Relaxed structures: amorphous Hf63Mg22Si15 oxynitride with 21% N

A learned potential made each cell by melting and quenching, and DFT then relaxed it at 0 K.

A cell of the glass, with its volume free (Hf25Mg9N14O50Si6), relaxed in r2SCAN+rVV10:
104
Lattice="10.8345 0 0 0 10.8345 0 0 0 10.8345" pbc="T T T"
O 2.049 8.034 0.252
Hf 7.297 1.235 0.365
O 7.709 7.451 0.457
Mg 3.433 6.206 0.661
O 1.64 5.395 0.848
O 9.226 1.352 0.89
O 0.715 0.7 0.952
Hf 0.434 6.947 0.97
Mg 5.016 10.075 1.136
Hf 5.955 4.434 1.19
O 5.361 6.507 1.18
O 10.393 8.836 1.196
O 3.968 4.348 1.284
Hf 1.613 9.783 1.307
O 3.359 1.812 1.545
O 6.708 2.669 1.518
Hf 2.125 3.525 1.736
O 6.901 10.66 1.775
O 10.524 3.439 1.904
Hf 6.94 7.213 2.181
N 3.375 9.931 2.26
O 7.522 5.223 2.499
Hf 10.441 1.368 2.566
O 10.269 6.248 2.567
O 5.639 8.727 2.633
O 1.735 7.746 2.861
Hf 9.368 4.522 3.146
Mg 9.921 9.206 3.072
O 0.648 10.447 3.135
Hf 3.197 0.913 3.24
O 1.419 2.048 3.361
O 8.131 8.399 3.575
O 5.11 0.704 3.735
Hf 3.882 8.496 3.709
Hf 6.705 10.251 3.738
O 4.152 6.507 3.753
O 9.096 0.1 3.869
N 1.623 4.638 3.908
O 3.802 2.927 4.055
N 9.693 2.673 4.306
Hf 0.912 6.553 4.251
O 7.2 1.375 4.588
Hf 3.675 4.922 4.834
O 10.651 8.424 4.814
O 2.797 9.972 4.843
Si 8.784 1.388 4.894
O 5.752 4.355 4.941
N 9.721 5.671 4.988
Mg 0.891 10.077 5.037
Hf 5.467 2.318 5.083
Hf 1.012 3.084 5.122
N 5.384 9.219 5.167
Hf 8.855 7.629 5.353
O 7.029 6.785 5.643
O 2.255 6.536 5.762
O 0.875 1.018 5.993
O 2.666 3.515 6.314
O 8.868 1.079 6.489
Hf 3.942 10.224 6.464
N 4.566 1.31 6.574
Si 9.809 5.209 6.633
O 8.235 9.058 6.633
Hf 6.514 5.15 6.747
O 10.725 3.845 6.752
O 4.454 5.376 6.798
O 6.705 2.995 6.949
Hf 6.158 8.346 6.908
O 10.222 6.763 7.193
N 8.453 4.821 7.542
Si 1.085 0.756 7.625
N 4.084 8.422 7.558
Hf 3.092 6.517 7.669
O 2.124 10.307 7.685
Hf 8.872 2.767 7.852
N 6.222 10.277 7.882
Si 2.797 3.354 7.954
Hf 8.621 10.505 8.133
Hf 5.723 1.695 8.241
O 1.896 2.026 8.239
O 6.425 6.744 8.151
O 1.441 7.725 8.433
N 10.466 0.785 8.528
O 2.155 4.773 8.463
Si 10.67 7.463 8.647
O 4.165 2.973 8.785
O 9.811 8.853 8.835
N 7.783 1.605 9.066
Hf 3.01 8.831 9.387
O 9.822 3.582 9.557
Mg 8.578 5.252 9.644
O 3.778 6.75 9.617
Si 6.04 10.1 9.552
Mg 0.818 4.653 9.917
N 10.34 6.459 9.982
Mg 5.842 6.841 10.035
O 7.668 9.977 10.011
N 5.386 0.707 10.219
O 5.157 8.902 10.24
Hf 10.757 1.896 10.333
O 6.735 4.878 10.295
Mg 3.268 1.601 10.423
O 2.643 10.484 10.405
N 1.59 2.924 10.698
Mg 8.996 8.684 10.66

A cell of the glass, with its volume free (Hf23Mg8N12O48Si6), relaxed in r2SCAN+rVV10:
97
Lattice="10.573 0 0 0 10.573 0 0 0 10.573" pbc="T T T"
O 4.608 1.498 0.008
Hf 8.585 8.053 0.041
N 10.149 6.627 0.115
Hf 6.57 5.66 0.277
Mg 6.138 2.562 0.489
Mg 2.982 8.418 0.545
N 6.997 9.501 0.546
O 9.86 9.762 0.485
N 8.019 4.33 0.726
Hf 10.009 4.789 0.972
Hf 2.872 1.137 1.08
O 1.862 9.913 1.109
O 4.548 5.414 1.196
Hf 8.363 0.426 1.302
O 7.458 7.052 1.504
O 1.228 2.107 1.911
O 4.206 8.042 2.15
Hf 5.762 9.433 2.134
O 1.259 4.791 2.161
O 4.293 0.332 2.379
O 8.988 2.324 2.371
O 3.422 3.15 2.446
O 5.978 3.145 2.402
Hf 0.404 9.373 2.591
O 6.763 0.58 2.742
Si 1.83 3.389 2.746
O 9.308 5.305 2.93
O 1.787 7.803 3.031
N 9.28 10.402 3.034
Hf 7.938 3.743 3.224
Hf 4.766 4.794 3.203
O 9.859 7.769 3.167
Mg 10.532 1.602 3.392
Mg 0.566 6.241 3.44
O 6.627 5.426 3.526
Hf 8.071 6.989 3.53
Si 3.328 7.777 3.519
Hf 5.122 1.693 3.75
O 6.748 8.569 3.67
O 1.12 0.014 3.998
O 1.345 3.184 4.288
N 3.595 6.26 4.268
Hf 8.052 0.48 4.494
O 7.033 2.299 4.648
O 3.673 8.918 4.623
O 4.629 3.508 4.698
N 3.289 1.183 4.941
O 8.981 3.996 5.066
O 9.749 1.305 5.242
O 5.534 10.539 5.191
O 1.14 5.708 5.338
Si 3.909 10.302 5.489
O 8.106 7.131 5.577
Mg 6.462 8.706 5.624
Si 2.718 6.082 5.744
Hf 3.086 2.9 5.945
Hf 0.903 0.659 5.966
O 8.062 9.806 6.035
O 0.81 9.033 6.184
Mg 7.557 3.334 6.288
Hf 10.558 4.25 6.314
O 3.419 4.913 6.626
O 2.666 7.301 6.829
N 1.166 2.614 6.892
O 6.369 4.83 6.936
N 3.153 10.073 7.035
Si 2.098 8.77 7.199
Hf 9.5 9.066 7.159
O 6.09 7.788 7.266
Hf 7.67 6.34 7.393
O 8.925 4.65 7.637
O 8.018 2.202 7.741
N 4.099 2.502 7.676
O 10.441 0.14 7.81
O 9.735 7.187 7.826
O 1.032 5.012 8.014
Hf 4.845 4.355 8.124
O 5.898 10.52 8.31
Mg 7.686 0.57 8.594
O 1.436 8.61 8.723
Hf 4.06 0.736 8.766
O 8.295 9.25 8.789
Hf 1.531 3.063 8.951
Hf 0.721 6.655 9.052
Hf 5.984 8.679 9.073
Hf 8.443 3.382 9.311
O 4.743 6.114 9.383
N 7.334 6.873 9.423
O 6.231 3.903 9.564
N 2.153 1.213 9.673
Mg 0.723 10.333 9.688
O 3.125 4.184 9.768
O 4.232 9.198 9.876
N 10.4 3.455 9.991
O 7.81 1.643 10.321
Si 3.592 5.589 10.431
O 2.396 6.654 10.482

A cell of the glass, with its volume free (Hf23Mg8N12O46Si5), relaxed in r2SCAN+rVV10:
94
Lattice="10.6548 0 0 0 10.6548 0 0 0 10.6548" pbc="T T T"
Hf 8.257 4.577 0.177
O 9.152 6.401 0.287
O 2.902 4.71 0.371
O 1.699 2.447 0.615
Mg 8.141 8.029 0.641
N 1.207 8.035 0.655
Hf 0.26 10.04 0.699
Hf 4.615 3.635 0.79
Si 5.506 8.03 0.793
N 9.886 1.171 0.873
Si 0.104 2.603 1.042
O 4.021 7.365 0.958
O 5.089 9.619 1.066
O 7.364 0.733 1.518
Hf 3.032 9.126 1.628
O 6.589 7.499 1.864
O 9.475 8.819 1.948
O 4.46 2.041 2.038
Hf 2.94 5.855 2.04
O 7.722 4.618 2.078
O 0.68 5.674 2.215
O 4.717 5.017 2.372
O 1.213 9.811 2.532
N 10.413 3.086 2.627
Hf 0.454 7.671 2.555
Hf 5.719 0.281 2.711
Hf 8.839 1.636 2.766
N 2.495 7.562 3.184
Si 0.556 4.417 3.288
Hf 6.645 5.864 3.296
O 2.226 4.2 3.37
O 4.075 9.73 3.352
Mg 8.717 9.07 3.719
Hf 3.218 2.432 3.826
O 1.734 1.257 3.917
O 9.57 0.278 4.006
O 6.966 10.012 4.036
O 7.467 2.051 4.089
O 8.065 7.166 4.107
O 4.981 1.378 4.265
O 5.369 7.135 4.447
O 10.595 8.338 4.471
O 10.578 4.991 4.652
Hf 1.016 10.211 4.659
O 6.235 4.663 4.786
Hf 3.681 8.113 4.817
Mg 9.654 6.71 5.109
Mg 6.041 2.868 5.381
Mg 6.801 8.214 5.398
Hf 8.041 0.699 5.608
N 3.418 2.421 5.844
Hf 4.42 0.341 5.937
N 2.663 9.717 5.879
O 9.216 2.28 6.176
Mg 9.73 4.15 6.227
Mg 5.3 5.679 6.199
O 3.313 6.586 6.165
O 5.283 9.182 6.228
O 8.395 9.399 6.228
O 6.352 1.189 6.449
O 8.851 5.782 6.525
O 0.195 10.653 6.467
O 5.479 3.794 7.272
N 6.527 7.03 7.258
Hf 0.066 1.744 7.51
Hf 3.779 2.773 7.73
O 0.154 3.772 7.801
Si 7.997 6.377 7.76
Hf 9.69 9.431 7.826
O 4.04 0.592 7.891
Hf 2.551 6.754 7.979
N 0.94 8.411 8.15
O 2.979 4.625 8.232
Hf 5.799 8.686 8.233
Hf 2.509 9.8 8.208
O 8.959 7.551 8.391
N 3.751 8.28 8.591
N 9.613 0.653 8.667
N 1.83 1.937 8.698
Mg 6.684 3.697 8.71
O 7.96 5.15 8.833
O 7.001 10.184 8.959
O 1.043 5.922 9.14
Hf 1.383 3.983 9.393
Hf 10.586 7.342 9.841
O 7.835 2.627 9.872
O 3.992 2.256 10.021
Hf 8.126 0.725 10.104
O 6.342 7.865 10.09
O 9.478 9.217 10.129
Si 2.54 1.45 10.185
O 6.126 4.374 10.504
N 2.287 10.478 10.554
O 10.287 3.793 10.653

A cell of the glass, with its volume free (Hf25Mg9N14O50Si6), relaxed in r2SCAN+rVV10:
104
Lattice="10.9111 0 0 0 10.9111 0 0 0 10.9111" pbc="T T T"
O 1.373 1.158 0.002
O 2.578 3.782 0.139
O 10.881 5.054 0.088
Mg 5.13 9.926 0.095
Si 8.962 1.591 0.433
O 5.56 4.939 0.43
O 2.315 6.635 0.421
Hf 3.316 1.74 0.548
O 8.238 6.33 0.577
Si 1.647 8.195 0.723
O 10.192 2.605 0.753
N 5.144 7.966 0.79
O 6.901 10.4 0.808
O 9.305 0.032 1.01
Mg 3.631 5.175 1.011
O 0.097 7.751 0.999
Hf 9.065 4.371 1.088
N 7.733 2.538 1.206
O 4.191 0.128 1.392
Mg 0.707 5.926 1.7
O 8.466 8.591 1.949
N 2.378 8.791 2.082
O 3.258 2.222 2.485
O 9.93 5.617 2.536
O 7.609 4.763 2.565
Hf 4.275 8.018 2.589
Hf 8.036 10.456 2.7
O 3.954 5.95 2.811
Hf 8.321 6.912 2.814
Mg 5.808 5.262 2.969
N 6.433 0.74 3.292
Hf 7.501 2.612 3.332
Hf 4.463 0.551 3.351
O 1.342 5.2 3.388
O 6.352 7.078 3.457
O 9.074 1.112 3.557
O 5.57 3.464 3.59
Hf 1.477 9.468 3.86
O 10.469 9.517 3.858
O 4.493 9.496 4.002
Mg 2.133 2.431 4.054
O 9.435 3.608 4.175
O 2.16 0.381 4.305
O 9.422 7.106 4.517
O 2.624 7.815 4.508
O 7.684 9.473 4.517
Hf 10.43 5.288 4.641
Hf 2.778 5.834 4.618
O 4.49 1.673 5.122
Si 4.851 3.255 5.052
O 3.301 3.881 5.081
Mg 6.452 7.95 5.175
O 7.542 2.041 5.349
Hf 9.732 1.989 5.418
Hf 9.387 9.238 5.556
Mg 6.681 0.109 5.66
N 0.87 2.46 5.702
O 1.293 5.45 5.932
O 4.495 6.703 5.903
O 1.494 9.358 6.021
O 10.37 0.148 6.088
N 5.724 4.159 6.152
Hf 3.664 8.689 6.181
O 5.65 9.223 6.433
Hf 1.594 0.557 6.502
N 9.484 5.246 6.552
O 7.794 7.574 6.597
O 3.471 10.597 6.949
Hf 1.89 3.696 7.018
O 10.221 7.983 6.987
Hf 7.058 2.895 7.116
O 8.165 10.188 7.061
Si 9.086 6.741 7.165
O 6.102 1.232 7.365
N 9.123 2.547 7.406
O 2.821 2.003 7.647
Hf 5.043 5.557 7.586
O 2.872 7.963 7.837
Hf 1.037 8.61 8.02
Mg 9.42 0.532 8.092
Hf 6.834 8.907 8.129
O 3.179 5.075 8.194
Hf 4.439 0.778 8.314
Hf 9.633 4.253 8.378
N 0.767 10.746 8.423
N 0.702 3.903 8.669
O 6.221 4.059 8.659
N 5.913 7.054 8.721
O 8.837 6.359 8.757
O 5.61 10.142 9.099
N 0.437 7.077 9.195
Hf 1.629 5.568 9.582
N 8.407 0.96 9.847
N 8.332 8.909 9.819
O 3.262 0.114 9.861
Si 1.635 10.832 9.865
O 8.386 4.033 10.057
O 4.921 2.058 10.187
Hf 9.637 7.401 10.386
O 1.555 9.24 10.356
Hf 6.476 3.288 10.512
Mg 0.776 3.056 10.592
Hf 6.331 6.785 10.664
Si 8.148 10.366 10.681

A cell of the glass, with its volume free (Hf24Mg8N12O48Si5), relaxed in r2SCAN+rVV10:
97
Lattice="10.6961 0 0 0 10.6961 0 0 0 10.6961" pbc="T T T"
O 5.904 1.856 0.059
N 10.688 5.684 0.278
Hf 3.838 2.239 0.389
O 4.86 6.552 0.394
O 4.142 0.219 0.549
O 8.897 3.666 0.5
O 7.919 7.024 0.474
O 9.78 10.235 0.563
Hf 3.006 9.272 0.73
Hf 0.213 3.503 0.839
Hf 6.89 3.284 0.873
Mg 6.077 0.111 1.066
O 4.921 3.968 1.128
Si 4.359 5.462 1.486
N 0.118 1.681 1.809
O 2.783 5.132 1.752
Hf 6.432 7.582 1.8
Hf 1.03 6.2 1.974
O 7.463 1.424 2.092
Hf 9.237 0.267 2.233
O 2.451 7.754 2.245
O 4.9 8.858 2.236
O 3.149 2.339 2.317
O 7.782 9.149 2.322
O 2.146 10.243 2.259
N 0.347 4.43 2.703
O 6.842 3.977 2.808
N 5.014 6.176 2.871
Hf 1.669 1.255 3.089
Mg 1.155 8.977 3.341
O 0.017 7.264 3.45
O 7.389 6.836 3.477
Mg 2.981 4.044 3.563
N 10.09 9.848 3.672
Hf 3.972 7.772 3.828
Hf 7.468 2.406 3.902
Hf 8.837 8.19 4.004
O 9.349 1.716 4.141
Hf 10.435 3.566 4.361
Hf 6.174 5.294 4.407
O 1.649 2.889 4.59
O 2.381 5.742 4.672
O 8.36 4.078 4.826
N 4.713 3.839 4.867
O 2.248 8.4 4.871
N 1.401 0.363 5.02
N 6.244 1.351 5.02
O 4.823 6.641 5.366
Hf 10.026 0.145 5.512
Hf 0.808 6.748 5.507
N 4.973 9.271 5.481
O 8.258 9.511 5.49
Si 5.048 2.382 5.676
O 3.743 1.389 5.85
N 9.335 7.057 5.753
O 0.047 4.834 5.866
Hf 3.061 10.022 5.954
Mg 3.552 5.096 6.175
Hf 6.655 10.497 6.367
Hf 1.826 1.944 6.493
O 6.777 5.355 6.537
O 10.478 2.097 6.566
Hf 8.789 5.161 6.575
O 8.413 0.859 7.024
Hf 5.075 7.82 7.039
O 10.562 9.61 7.022
O 5.609 2.747 7.17
O 2.493 3.645 7.407
O 0.956 7.2 7.416
O 3.153 8.596 7.402
Hf 9.122 8.195 7.456
O 2.104 0.274 7.593
N 7.05 8.547 7.743
Si 9.28 2.037 7.788
O 8.559 3.501 7.797
O 4.564 5.88 7.841
O 5.769 0.008 8.17
Hf 5.851 4.345 8.218
O 9.028 6.183 8.355
Hf 1.409 9.186 8.5
Si 6.175 9.363 9.021
Si 2.617 3.848 9.072
O 9.955 1.679 9.17
O 4.893 8.382 9.186
O 4.231 3.548 9.339
O 2.325 5.394 9.303
Mg 0.806 6.575 9.325
O 10.161 8.37 9.252
Mg 3.74 6.754 9.485
O 6.893 4.583 9.925
O 2.22 7.889 10.027
Hf 8.756 5.53 10.232
O 1.757 10.277 10.159
N 1.892 2.827 10.252
Mg 0.36 0.82 10.48
O 6.896 9.549 10.464
Mg 8.765 8.79 10.657

A cell of the glass, with its volume free (Hf25Mg9N14O50Si6), relaxed in r2SCAN+rVV10:
104
Lattice="10.891 0 0 0 10.891 0 0 0 10.891" pbc="T T T"
O 0.097 2.631 0.111
Mg 4.502 5.686 0.2
O 2.944 2.134 0.34
O 5.206 10.783 0.312
Si 0.293 1.003 0.37
N 4.907 3.658 0.496
Si 6.597 3.392 0.663
Hf 8.173 9.683 0.685
O 9.545 0.763 0.896
O 0.699 5.434 0.93
O 3.624 7.263 1.031
Hf 3.238 0.169 1.112
O 6.083 5.882 1.318
N 6.487 8.605 1.298
O 8.764 6.448 1.431
Si 3.748 2.992 1.544
N 1.189 0.232 1.552
Mg 0.72 3.691 1.75
Hf 10.574 6.996 1.72
O 9.683 9.019 1.852
O 7.361 0.106 2.227
N 7.189 3.036 2.228
O 2.615 3.761 2.427
O 4.319 1.732 2.457
Hf 8.691 1.748 2.685
N 3.833 9.751 2.683
O 1.181 8.186 2.84
Hf 3.238 7.732 2.893
Hf 6.003 9.708 3.009
Hf 0.167 9.955 3.011
O 10.462 2.705 3.055
Hf 6.307 5.823 3.202
O 10.565 5.985 3.543
N 5.067 4.293 3.585
Hf 5.814 2.345 3.82
O 2.32 6.162 3.807
O 9.604 0.229 3.924
N 5.089 7.35 4.043
O 1.355 0.318 4.265
O 7.861 6.13 4.312
Hf 3.248 4.515 4.457
O 7.501 9.456 4.477
Hf 3.229 10.528 4.587
N 5.185 0.349 4.69
N 7.689 1.583 4.682
Mg 9.326 4.96 4.728
Hf 0.451 2.103 4.916
Hf 0.668 7.124 4.859
N 10.484 8.86 4.906
Si 8.245 10.857 4.883
O 1.922 3.281 5.187
Mg 8.516 7.791 5.162
O 2.653 8.675 5.151
O 9.802 3.27 5.613
Si 4.847 6.835 5.649
N 4.981 3.133 5.843
O 3.49 6.01 6.024
O 9.819 6.329 6.044
O 3.044 0.736 6.307
O 5.965 5.856 6.469
O 8.806 10.744 6.456
Hf 5.014 1.261 6.599
Hf 10.862 9.961 6.582
N 0.195 1.152 6.8
Hf 8.699 2.084 6.786
Si 5.875 4.18 6.822
O 4.834 8.047 6.78
O 7.464 3.79 6.858
O 1.038 7.176 6.878
O 8.037 8.111 7.113
Hf 2.74 8.025 7.238
O 6.808 1.174 7.596
O 1.801 9.786 7.704
Hf 9.738 6.92 7.903
Hf 1.981 1.014 8.031
Hf 6.367 7.487 8.115
O 10.254 8.921 8.191
O 5.411 4.08 8.401
Mg 8.379 9.607 8.401
N 4.176 1.293 8.638
O 1.919 2.919 8.632
O 9.186 2.796 8.653
O 7.994 6.076 8.712
Mg 7.635 4.128 8.835
O 10.874 5.5 8.936
O 5.891 9.405 8.913
Mg 0.106 3.494 9.147
O 2.591 7.595 9.123
Hf 5.977 0.529 9.473
Hf 3.792 3.206 9.479
O 0.678 0.381 9.764
N 5.56 6.937 9.844
Mg 1.275 9.274 9.757
O 8.033 10.855 9.825
O 8.295 8.283 10.047
O 2.984 4.974 10.056
Hf 1.438 6.221 10.115
Mg 8.763 1.725 10.209
O 6.856 2.145 10.464
O 3.024 9.704 10.596
O 7.568 4.447 10.735
O 0.473 7.84 10.847
Hf 4.843 8.646 10.777
Hf 7.453 6.545 10.862
